Relaxed surfaces of NH5NdCS2O8 (P-1)

Miller indices refer to the conventional cell with roughly a = 5.5 Å, b = 7.2 Å, c = 9.8 Å, alpha = 87.2°, beta = 83.1°, gamma = 80.3°. A slab's termination, or an adsorbate's site, needn't be the most stable one. Unless it was free, the lattice is the bulk crystal's, which may come from another functional.

A (01-1) slab (4 C, 20 H, 4 N, 4 Nd, 32 O and 8 S atoms), relaxed in r2SCAN+rVV10 with the first 28 atoms held:
72
Lattice="5.4539 0 0 -2.4775 12.16 0 0 0 27.2951" pbc="T T F"
H -0.462 10.28 11.412
S 3.751 1.394 11.531
O 2.691 4.81 11.719
H 2.032 8.254 12.123
O 2.463 1.648 12.189
N 2.669 9.054 12.201
Nd 0.72 3.283 12.315
O 4.803 1.198 12.596
H 2.145 9.819 12.655
H 3.465 8.79 12.795
S 3.132 5.153 13.111
O 3.346 6.575 13.294
O 4.348 4.387 13.447
O 0.968 11.008 13.35
O -1.392 11.29 13.848
O 1.988 4.669 13.945
O -0.391 9.103 14.001
S -0.176 10.524 14.184
H -0.509 6.888 14.5
H 0.811 5.858 14.64
O 0.631 2.32 14.699
Nd 4.713 0.234 14.98
O 2.97 1.869 15.106
N 0.287 6.623 15.094
H 0.924 7.423 15.172
O 0.265 10.868 15.576
S 1.682 2.124 15.765
H 3.418 5.397 15.883
O 2.156 3.351 7.768
O 0.824 1.376 8.347
O -0.192 3.572 8.302
S 1.035 2.792 8.561
H -0.854 10.533 8.92
O -0.755 6.646 9.243
H -1.688 11.938 9.279
Nd 3.44 4.532 9.448
O 1.619 6.137 9.428
N -1.022 11.231 9.643
H -0.143 11.77 9.803
O 1.482 3.039 9.999
S 0.382 6.432 10.181
H 3.524 8.613 10.331
H 2.175 9.776 10.307
O 3.716 0.257 10.625
O 4.235 2.626 10.83
C 3.083 9.478 10.832
O -0.039 5.204 10.965
C -1.389 10.627 10.956
O 0.563 7.57 11.073
H -1.786 11.435 11.566
H -0.712 4.242 15.729
O 2.393 8.107 16.222
C 4.345 5.05 16.339
O 2.994 10.474 16.331
O 1.198 0.891 16.465
C -0.127 6.199 16.463
O 1.718 3.26 16.671
H 0.78 5.902 16.988
H -0.568 7.064 16.964
S 2.573 9.246 17.115
O 3.951 0.478 17.296
H 3.099 3.908 17.492
N 3.978 4.447 17.653
Nd -0.484 11.146 17.847
O 1.336 9.54 17.867
H 4.643 3.74 18.016
O -1.744 9.031 18.052
H 3.81 5.144 18.376
S 4.398 0.725 18.734
O 4.609 2.142 18.948
O -2.306 12.105 18.993
O 3.277 0.166 19.527

A (010) slab (4 C, 20 H, 4 N, 4 Nd, 32 O and 8 S atoms), relaxed in r2SCAN+rVV10:
72
Lattice="5.4539 0 0 -1.2491 9.6279 0 0 0 29.2643" pbc="T T F"
O 2.459 6.12 7.73
O 3.293 8.445 7.952
O 4.674 3.69 8.323
S 3.097 7.157 8.58
H -0.394 9.384 8.709
H 2.332 0.581 8.934
O 4.408 6.654 9.102
Nd 0.82 5.229 9.339
N 0.421 9.525 9.324
H 0.95 8.634 9.399
O 3.954 1.689 9.532
S 3.964 3.137 9.503
O 2.578 3.665 9.59
O 2.138 7.283 9.753
H 0.844 1.364 10.579
C 1.264 0.365 10.682
O 4.764 3.709 10.667
H 3.574 8.953 10.663
H 2.176 0.428 11.273
C -0.987 9.026 11.28
H -0.562 8.029 11.397
O 0.583 5.861 11.685
O 2.912 5.54 12.193
H 4.735 0.736 12.567
O 3.466 2.1 12.589
N 4.027 9.487 12.625
S 1.693 6.22 12.657
O 1.118 2.676 12.773
O 1.845 7.646 12.801
H 3.398 8.775 13.021
Nd 4.701 4.194 13.08
H 0.608 0.001 13.277
S 2.307 2.217 13.525
O 1.187 5.591 13.927
O 2.043 0.97 14.214
O 2.751 3.306 14.464
O 3.91 5.777 14.8
O -0.835 8.113 15.05
O 0.021 3.492 15.337
S 4.354 6.866 15.739
H 0.599 9.083 15.987
H 3.264 0.308 16.243
Nd 1.96 4.889 16.185
O 4.816 1.437 16.463
O 0.09 6.407 16.492
S 4.969 2.863 16.607
N 1.386 9.225 16.639
O 3.195 6.984 16.675
H 1.927 8.348 16.697
O 3.749 3.543 17.071
O 0.625 3.222 17.579
H 1.769 1.054 17.867
C 2.194 0.057 17.984
H -0.969 8.656 17.991
H 3.088 0.13 18.601
O 1.897 5.374 18.597
C -0.057 8.718 18.583
H 0.364 7.72 18.685
O 4.523 1.8 19.511
O 4.083 5.418 19.674
O 2.707 7.394 19.733
S 2.697 5.946 19.762
H 0.257 0.449 19.865
Nd 0.387 3.855 19.926
N -0.462 9.186 19.94
O 2.253 2.429 20.163
H 4.33 8.502 20.331
H 0.353 9.328 20.556
S 3.565 1.926 20.684
O 1.987 5.394 20.941
O 3.369 0.639 21.312
O 4.203 2.963 21.534

A (011) slab (4 C, 20 H, 4 N, 4 Nd, 32 O and 8 S atoms), relaxed in r2SCAN+rVV10 with the first 30 atoms held:
72
Lattice="5.4539 0 0 -0.0208 11.7209 0 0 0 28.1105" pbc="T T F"
C 1.343 5.861 11.69
S 3.53 9.389 11.655
O 3.971 10.821 11.745
H 0.397 7.719 11.868
Nd 3.198 1.398 12.201
H 1.761 5.143 12.392
O 1.246 11.516 12.37
N 0.921 7.057 12.461
H 1.717 7.544 12.892
O 3.315 8.789 12.956
H 0.283 6.743 13.202
O 4.215 5.554 13.56
O 4.94 0.787 13.723
S 0.775 0.082 13.768
O 3.108 3.383 13.836
O 1.826 1.04 14.275
S 4.159 4.34 14.342
O -0.006 3.636 14.387
O 0.699 10.59 14.551
H 4.63 9.401 14.909
O 1.598 7.355 15.155
H 3.197 8.6 15.219
N 3.992 9.087 15.649
O 3.667 4.628 15.741
H 3.152 11 15.719
Nd 1.736 3.025 15.909
H 4.517 8.424 16.242
O 0.943 5.323 16.366
C 3.571 10.283 16.421
S 1.384 6.754 16.456
O 3.152 1.404 7.825
O 1.769 11.095 8.155
S 2.917 0.239 8.611
O 4.096 11.095 8.763
H 3.223 5.129 9.015
O 0.397 3.459 9.435
H 1.849 4.37 9.595
N 2.695 4.93 9.863
H 1.905 6.886 9.858
O 2.447 0.636 10.029
Nd 0.5 10.838 10.139
O 5.162 1.363 10.545
H 3.303 4.325 10.457
C 2.327 6.191 10.581
S 0.148 2.785 10.697
O 2.302 9.283 10.832
O 4.675 8.735 10.927
H 3.244 6.627 10.977
H 0.431 5.423 11.285
O 4.435 3.414 11.4
O 1.339 2.842 11.568
O 3.595 1.581 16.542
O 0.5 1.009 16.711
H 4.482 10.72 16.826
H 1.669 9.517 17.133
O 0.238 7.408 17.183
O 2.611 6.861 17.279
S 4.786 1.638 17.414
C 2.586 9.953 17.529
O 5.226 3.06 17.565
H 1.631 0.097 17.653
Nd 4.414 5.305 17.971
O 2.487 3.786 18.081
N 2.219 11.214 18.248
H 3.009 9.258 18.253
H 3.085 0.053 18.516
O 4.537 0.963 18.676
H 1.691 11.015 19.095
O 0.817 5.049 19.348
S 2.017 4.184 19.5
O 3.144 5.048 19.955
O 1.782 3.018 20.285

A (01-1) slab (6 C, 30 H, 6 N, 6 Nd, 48 O and 12 S atoms), relaxed in r2SCAN+rVV10 with the first 48 atoms held:
108
Lattice="5.4539 0 0 -2.4775 12.16 0 0 0 32.8854" pbc="T T F"
H 2.145 9.819 12.655
H 3.465 8.79 12.795
S 3.132 5.153 13.111
O 3.346 6.575 13.294
O 4.348 4.387 13.447
O 0.968 11.008 13.35
O -1.392 11.29 13.848
O 1.988 4.669 13.945
O -0.391 9.103 14.001
S -0.176 10.524 14.184
H -0.509 6.888 14.5
H 0.811 5.858 14.64
O 0.631 2.32 14.699
Nd 4.713 0.234 14.98
O 2.97 1.869 15.106
N 0.287 6.623 15.094
H 0.924 7.423 15.172
O 0.265 10.868 15.576
S 1.682 2.124 15.765
H -0.716 4.225 15.945
H 3.418 5.397 15.883
O 2.447 8.122 16.198
C 4.319 5.11 16.419
O 2.994 10.48 16.427
O 1.19 0.876 16.458
C -0.135 6.245 16.467
O 1.737 3.234 16.687
H -0.554 7.131 16.94
H 0.766 5.958 17.002
S 2.502 9.232 17.121
O 3.919 0.488 17.309
H 3.26 3.933 17.714
N 3.897 4.733 17.791
O 1.214 9.486 17.779
Nd -0.529 11.122 17.905
H 3.373 5.498 18.245
O 3.553 9.036 18.186
H -0.761 4.468 18.385
S 4.36 0.832 18.701
O 4.575 2.253 18.884
O 2.196 6.687 18.941
O 0.122 0.066 19.038
O -0.164 6.969 19.438
O 3.216 0.347 19.535
O 0.838 4.781 19.592
S 1.052 6.203 19.774
H 0.719 2.566 20.091
H 2.039 1.537 20.23
O 2.153 3.379 7.759
O 0.836 1.392 8.324
O -0.197 3.58 8.3
S 1.037 2.808 8.548
H -0.821 10.586 8.924
O -0.752 6.657 9.238
H -1.635 11.998 9.296
O 1.62 6.137 9.419
Nd 3.441 4.539 9.453
N -0.976 11.281 9.653
H -0.084 11.801 9.812
O 1.483 3.047 9.988
S 0.386 6.441 10.171
H 3.564 8.672 10.316
H 2.223 9.843 10.297
O 3.804 0.244 10.622
C 3.123 9.531 10.826
O 4.226 2.628 10.86
O -0.039 5.217 10.961
C -1.343 10.672 10.964
O 0.576 7.582 11.059
H -0.416 10.318 11.412
S 3.766 1.372 11.543
H -1.734 11.478 11.579
O 2.682 4.809 11.722
H 2.049 8.273 12.042
O 2.441 1.559 12.143
N 2.685 9.075 12.177
Nd 0.726 3.3 12.292
O 4.796 1.203 12.629
O -0.612 10.152 20.257
Nd 3.459 8.056 20.594
N 1.499 2.281 20.709
O 1.743 9.797 20.743
H 2.135 3.083 20.844
O 1.502 6.547 21.164
S 0.418 9.984 21.343
H -2.013 12.038 21.306
H 4.6 1.038 21.474
O 3.608 3.774 21.826
C 0.073 0.683 21.922
O -1.231 6.138 21.924
O -0.042 8.728 22.026
C 1.061 1.825 22.059
O 0.38 11.112 22.264
H 1.961 1.513 22.589
H 0.62 2.684 22.57
S 3.798 4.914 22.714
O 2.701 8.309 22.897
H 1.791 11.715 23.074
N 5.16 0.075 23.232
Nd 0.743 6.817 23.432
O 2.564 5.219 23.467
O -0.518 4.699 23.648
H -2.112 11.518 23.589
H 5.005 0.77 23.962
S 3.147 8.548 24.338
O -1.073 7.776 24.586
O 3.348 9.964 24.562
O 2.031 7.977 25.126
